Relaxed point defects in Pb3Sc4O12 (P-1)

Each is one defect in a periodic cell, named by the atoms that it adds and removes. Nearby atoms may have rearranged, and its site needn't be the most stable one. Unless it was free, the lattice is the bulk crystal's, which may come from another functional.

One O vacancy (O71Pb18Sc24), relaxed in r2SCAN:
113
Lattice="-6.2958 -7.4731 5.9403 -18.9083 -7.4618 5.8256 3.1155 3.7614 -17.99" pbc="T T T"
O 0.243 2.164 -15.512
O -4.347 -0.541 -14.591
O -0.994 0.176 -13.163
Sc -5.435 -1.146 -12.907
O -11.52 -3.141 -12.573
O -3.034 -1.653 -12.525
O -9.074 -1.613 -12.399
Pb -9.489 -3.699 -12.096
Pb 2.034 2.481 -12.034
O -13.772 -4.297 -11.646
O -7.474 -4.266 -11.564
Sc -2.137 -0.2 -11.371
O -6.455 -1.325 -11.001
Sc -12.507 -3.217 -10.333
Sc -6.161 -3.239 -10.318
O -4.035 -3.384 -10.159
O -10.339 -3.61 -10.137
Pb -16.763 -6.261 -9.794
Pb -10.46 -6.116 -9.747
O -12.417 -5.342 -9.593
O -2.941 -0.485 -9.456
O -7.613 -3.277 -8.69
O -16.951 -8.108 -8.622
Pb -9.556 -2.389 -8.532
O -5.323 -1.783 -8.516
Pb -3.201 -2.474 -8.411
O -15.958 -5.139 -8.159
Sc -7.463 -5.377 -8.012
O -9.557 -5.23 -7.981
Sc -13.819 -5.437 -7.937
O -13.44 -7.34 -7.231
O -1.879 -1.12 -7.073
Sc -6.596 -2.303 -6.953
Sc -18.205 -8.535 -6.946
O -12.509 -4.47 -6.622
O -6.289 -4.363 -6.644
O -10.144 -2.867 -6.476
O -3.803 -2.903 -6.372
Pb -10.441 -4.95 -6.086
O -17.293 -7.034 -5.908
O -10.739 -7.096 -5.773
O -14.82 -5.501 -5.691
Sc -14.5 -7.556 -5.32
O -8.45 -5.586 -5.325
O -19.405 -8.896 -5.204
Sc -2.9 -1.404 -5.179
O -7.614 -2.533 -5.042
Sc -13.499 -4.508 -4.393
Sc -7.257 -4.308 -4.301
O -11.356 -4.821 -4.174
O -5.195 -4.701 -4.157
Pb -11.452 -7.416 -3.757
O -15.749 -7.983 -3.705
Pb -18.057 -7.28 -3.719
O -13.407 -6.572 -3.686
O -4.115 -1.861 -3.561
O -1.854 -0.393 -3.5
O -20.203 -10.831 -2.715
O -17.975 -9.435 -2.71
O -8.573 -4.708 -2.6
O -6.443 -3.037 -2.576
Pb -10.538 -3.779 -2.465
Pb -4.285 -3.789 -2.42
Sc -14.828 -6.626 -2.119
O -10.762 -6.367 -2.019
O -16.842 -6.133 -2.025
Sc -8.715 -6.701 -1.639
O -14.573 -8.506 -1.255
O -2.963 -2.403 -1.139
Sc -19.075 -9.865 -1.038
Sc -7.51 -3.645 -0.897
O -13.613 -5.677 -0.749
O -7.223 -5.741 -0.635
O -11.218 -4.131 -0.424
O -5.05 -4.023 -0.383
Pb -11.642 -6.209 -0.094
O -18.129 -8.315 0.131
O -11.943 -8.313 0.216
O -9.538 -6.769 0.37
O -15.903 -6.726 0.582
Sc -15.611 -8.769 0.666
Sc -3.944 -2.602 0.756
O -20.1 -10.069 0.877
O -8.586 -3.902 0.965
O -12.468 -6.049 1.846
Sc -14.613 -5.758 1.813
Sc -8.27 -5.759 1.751
O -6.158 -6.052 1.876
Pb -18.805 -8.712 2.171
O -16.689 -9.388 2.301
Pb -12.53 -8.639 2.264
O -5.154 -3.08 2.356
O -14.474 -7.837 2.478
O -21.203 -11.997 3.13
O -18.958 -10.588 3.332
O -9.658 -5.875 3.354
Pb -5.332 -4.953 3.501
Pb -11.605 -5.018 3.555
O -18.002 -7.711 3.882
O -11.694 -7.609 3.957
Sc -9.584 -7.961 4.066
Sc -15.893 -7.947 4.099
O -15.559 -9.885 4.743
Sc -20.169 -11.101 4.931
O -8.345 -7.001 5.407
Pb -24.114 -13.646 5.786
Pb -18.906 -7.52 5.803
O -19.319 -9.586 6.166
O -13.075 -9.523 6.186
Sc -16.545 -10.12 6.681
O -21.21 -11.359 6.893
O -17.747 -10.646 8.313
O -22.325 -13.319 9.334
